Relaxed crystal structures

ZnS2 (Pa-3), relaxed in HSE06:
{"group": "Pa-3", "cell": {"a": 5.963}, "sites": [["Zn", "4a", 0, 0, 0], ["S", "8c", 0.4001, 0.4001, 0.4001]]}

BeS2 (P-421m), relaxed in HSE06:
{"group": "P-42_1m", "cell": {"a": 4.654, "c": 5.74}, "sites": [["Be", "2a", 0, 0, 0], ["S", "4e", 0.1585, 0.6585, 0.1995]]}

ZnS (Pa-3), relaxed in HSE06:
{"group": "Pa-3", "cell": {"a": 6.659}, "sites": [["Zn", "8c", 0.3433, 0.3433, 0.3433], ["S", "8c", 0.1437, 0.1437, 0.1437]]}

Zn2S (Pa-3), relaxed in HSE06:
{"group": "Pa-3", "cell": {"a": 6.161}, "sites": [["S", "4a", 0, 0, 0], ["Zn", "8c", 0.3883, 0.3883, 0.3883]]}
